Relaxed structures from a DFT study of the aqueous oxidation of the Ge-Sn bond of GeF3-SnH3 (a cluster model of GeSn) by peracetic acid; 3 further explicit waters, multistep oxidation

They can include metastable forms and fragments. Learned potentials proposed many of the starting structures.

The reactants' complex (2 C, 3 F, 1 Ge, 13 H, 6 O and 1 Sn atoms, singlet), relaxed in B3LYP-D4 in a continuum of water:
26
pbc="F F F"
F -2.436 1.114 0.708
Ge -1.177 1.697 1.843
F -0.842 0.19 2.725
F -2.307 2.406 3.04
Sn 0.767 3.3 0.981
O 0.243 0.241 0.019
O 1.463 -0.397 0.385
C 1.312 -1.722 0.618
C 2.599 -2.317 1.1
O 0.264 -2.315 0.467
O -1.951 -0.877 -3.006
O 0.335 0.477 -2.535
O -2.309 -1.511 -0.369
H 0.45 3.403 -0.683
H 2.173 2.456 1.413
H 0.505 4.741 1.847
H 0.323 0.355 -0.996
H 2.498 -2.503 2.182
H 2.752 -3.282 0.597
H 3.451 -1.649 0.926
H -1.837 -1.695 -3.514
H -2.122 -1.171 -2.073
H -0.499 0.006 -2.808
H 0.214 1.402 -2.802
H -2.475 -0.63 0.013
H -1.396 -1.721 -0.078

The products' complex (2 C, 3 F, 1 Ge, 13 H, 6 O and 1 Sn atoms, singlet), relaxed in B3LYP-D4 in a continuum of water:
26
pbc="F F F"
F -2.909 -1.866 -0.58
Ge -1.368 -1.31 -1.389
F -2.286 -0.371 -2.64
F -1.351 -2.796 -2.437
Sn -2.454 0.246 1.648
O -1.406 0.144 -0.162
O 2.048 0.643 -0.727
C 1.586 1.803 -0.301
C 2.637 2.727 0.232
O 0.387 2.088 -0.339
O 0.301 -0.765 -1.95
O -0.458 -2.449 0.026
O 1.31 -1.237 1.514
H -1.65 1.571 2.347
H -2.138 -1.263 2.355
H -4.048 0.532 1.14
H -0.732 0.87 -0.303
H 2.181 3.626 0.663
H 3.237 2.2 0.99
H 3.317 3.007 -0.588
H 0.683 -1.382 -2.593
H 1.323 0.082 -1.194
H -1.104 -2.854 0.629
H 0.213 -1.96 0.609
H 0.865 -0.635 2.132
H 1.815 -0.653 0.92

An intermediate (2 C, 3 F, 1 Ge, 13 H, 6 O and 1 Sn atoms, singlet), relaxed in B3LYP-D4 in a continuum of water:
26
pbc="F F F"
F 2.202 1.585 2.387
Ge 1.607 3.39 2.478
F -0.163 2.866 2.307
F 1.798 3.567 0.599
Sn -1.302 1.064 -0.509
O 3.17 0.3 0.357
O 2.481 -0.951 0.45
C 1.838 -1.274 -0.692
C 1.16 -2.602 -0.561
O 1.817 -0.557 -1.673
O 0.711 1.963 -1.178
O -3.402 0.172 0.021
O -3.163 -2.491 -0.029
H -1.458 0.344 -2.035
H -1.927 2.614 -0.248
H -0.579 0.182 0.741
H 2.774 0.795 1.131
H 1.427 -3.22 -1.43
H 0.073 -2.426 -0.587
H 1.428 -3.115 0.371
H 1.345 1.233 -1.35
H 1.137 2.553 -0.503
H -3.727 0.433 0.899
H -3.367 -0.828 0.024
H -3.65 -2.901 -0.762
H -2.231 -2.697 -0.207

An intermediate (2 C, 3 F, 1 Ge, 13 H, 6 O and 1 Sn atoms, singlet), relaxed in B3LYP-D4 in a continuum of water:
26
pbc="F F F"
F 2.566 -1.164 -1.159
Ge 2.463 -0.254 -2.806
F 1.258 1.007 -2.109
F 1.037 -1.381 -3.385
Sn -2.841 -0.221 2.019
O -1.509 1.142 1.112
O -0.173 0.727 1.451
C 0.747 1.691 1.206
C 2.124 1.199 1.541
O 0.46 2.785 0.774
O -0.982 -1.643 -1.793
O -1.397 0.827 -1.603
O 0.447 -1.922 0.3
H -2.465 -0.063 3.668
H -4.27 0.52 1.48
H -2.432 -1.705 1.303
H -1.259 -0.63 -1.716
H 2.731 1.234 0.624
H 2.114 0.179 1.941
H 2.568 1.889 2.274
H -0.259 -1.636 -2.487
H -0.473 -1.828 -0.909
H -1.506 1.004 -0.636
H -0.461 1.06 -1.796
H 1.294 -1.672 -0.137
H 0.217 -1.146 0.843

An intermediate (2 C, 3 F, 1 Ge, 13 H, 6 O and 1 Sn atoms, singlet), relaxed in B3LYP-D4 in a continuum of water:
26
pbc="F F F"
F 0.119 -0.973 4.206
Ge 1.704 -0.114 3.762
F 0.767 1.297 2.932
F 1.797 -1.06 2.107
Sn 0.284 0.92 -1.571
O -0.198 -1.322 0.512
O 0.093 -2.586 -0.087
C 0.626 -2.48 -1.312
C 0.908 -3.822 -1.902
O 0.856 -1.416 -1.868
O -1.663 1.109 1.777
O -0.314 3.12 -1.54
O -1.89 3.492 0.506
H 1.004 1.09 -3.098
H 1.271 1.054 -0.208
H -1.349 0.501 -1.491
H 0.572 -1.216 1.15
H 0.393 -3.887 -2.872
H 0.587 -4.636 -1.242
H 1.992 -3.89 -2.085
H -0.777 1.136 2.203
H -1.604 0.38 1.139
H 0.428 3.745 -1.479
H -0.93 3.326 -0.762
H -2.818 3.617 0.251
H -1.859 2.614 0.972

An intermediate (2 C, 3 F, 1 Ge, 13 H, 6 O and 1 Sn atoms, singlet), relaxed in B3LYP-D4 in a continuum of water:
26
pbc="F F F"
F 0.512 -2.356 4.279
Ge 1.102 -2.873 2.595
F -0.645 -2.609 1.858
F 1.622 -1.102 2.186
Sn -0.771 2.122 -1.708
O -0.987 0.03 -1.041
O 0.333 -0.536 -0.987
C 0.356 -1.852 -1.285
C 1.758 -2.381 -1.213
O -0.634 -2.494 -1.57
O 0.069 1.029 2.61
O -1.685 -0.329 1.345
O -0.723 4.478 -2.373
H -0.113 1.721 -3.219
H 0.279 2.597 -0.464
H -2.444 2.346 -1.542
H -1.452 -0.155 0.339
H 1.769 -3.241 -0.527
H 2.471 -1.621 -0.872
H 2.043 -2.739 -2.215
H 0.743 0.309 2.56
H -0.112 1.151 3.555
H -1.065 0.289 1.888
H -1.349 -1.255 1.548
H -1.248 4.669 -3.169
H 0.17 4.804 -2.576

An intermediate (2 C, 3 F, 1 Ge, 13 H, 6 O and 1 Sn atoms, singlet), relaxed in B3LYP-D4 in a continuum of water:
26
pbc="F F F"
F 2.889 -0.72 -4.3
Ge 1.784 -0.936 -2.872
F 3.118 -1.642 -1.788
F 1.165 -2.569 -3.387
Sn 0.053 1.215 -1.716
O 2.379 -2.685 0.522
O 2.097 -1.513 1.29
C 0.782 -1.187 1.305
C 0.536 -0.045 2.24
O -0.054 -1.777 0.652
O -1.309 2.799 -0.782
O -2.699 -0.877 0.78
O -2.642 1.797 1.234
H 1.167 1.275 -0.444
H -1.227 0.112 -1.698
H 0.32 2.173 -3.089
H 2.686 -2.3 -0.342
H 0.046 -0.449 3.14
H -0.152 0.663 1.76
H 1.468 0.458 2.528
H -0.848 3.602 -0.489
H -2.182 1.941 2.075
H -3.128 -1.373 1.494
H -1.777 -1.22 0.751
H -1.811 2.445 0.024
H -2.66 0.811 1.112

An intermediate (2 C, 3 F, 1 Ge, 13 H, 6 O and 1 Sn atoms, singlet), relaxed in B3LYP-D4 in a continuum of water:
26
pbc="F F F"
F 1.107 -1.617 2.784
Ge -0.55 -1.353 3.576
F -0.658 0.417 2.936
F -1.452 -2.031 2.025
Sn -0.27 0.676 -0.556
O -0.789 -1.826 -0.422
O 0.388 -2.64 -0.488
C 0.675 -3.001 -1.766
C 1.929 -3.822 -1.795
O 0 -2.674 -2.714
O 0.18 2.946 2.382
O -1.687 4.441 -1.323
O 0.145 2.824 -0.264
H -0.16 0.651 -2.247
H 1.094 0.231 0.335
H -1.821 0.711 0.123
H -1.047 -1.955 0.549
H 2.31 -4.033 -0.789
H 2.685 -3.266 -2.371
H 1.714 -4.761 -2.326
H -0.074 2.028 2.627
H 1.067 3.072 2.753
H -1.878 4.193 -2.242
H -2.541 4.365 -0.868
H 0.184 2.988 0.727
H -0.551 3.436 -0.645

An intermediate (2 C, 3 F, 1 Ge, 13 H, 6 O and 1 Sn atoms, singlet), relaxed in B3LYP-D4 in a continuum of water:
26
pbc="F F F"
F 1.298 0.659 -0.895
Ge 0.899 1.952 -2.204
F -0.748 1.068 -2.626
F 1.795 0.981 -3.512
Sn -1.909 2.443 1.178
O -1.635 0.292 1.178
O -0.394 -0.321 1.533
C 0.574 0.527 1.891
C 1.835 -0.178 2.26
O 0.392 1.735 1.928
O -0.686 -2.836 -1.306
O -1.953 -0.66 -1.192
O 1.825 -1.97 -0.967
H -0.976 3.23 -0.003
H -3.477 2.04 0.596
H -1.949 3.055 2.763
H -1.439 -1.571 -1.233
H 2.666 0.28 1.704
H 1.777 -1.251 2.043
H 2.012 -0.023 3.335
H -0.917 -3.415 -0.563
H 2.39 -2.154 -1.733
H -1.865 -0.297 -0.241
H -1.474 -0.002 -1.786
H 1.689 -0.995 -0.975
H 0.272 -2.588 -1.171

A reactant or product on its own (3 F, 1 Ge, 3 H, 1 O and 1 Sn atoms, singlet), relaxed in B3LYP-D4 in a continuum of water:
9
pbc="F F F"
F -0.93 2.336 1.098
Ge -1.29 0.94 0.117
F -3.005 0.722 0.321
F -1.111 1.526 -1.516
O -0.412 -0.462 0.505
Sn 1.461 -1.172 -0.068
H 2.451 0.205 0.055
H 1.659 -2.356 1.133
H 1.177 -1.74 -1.645
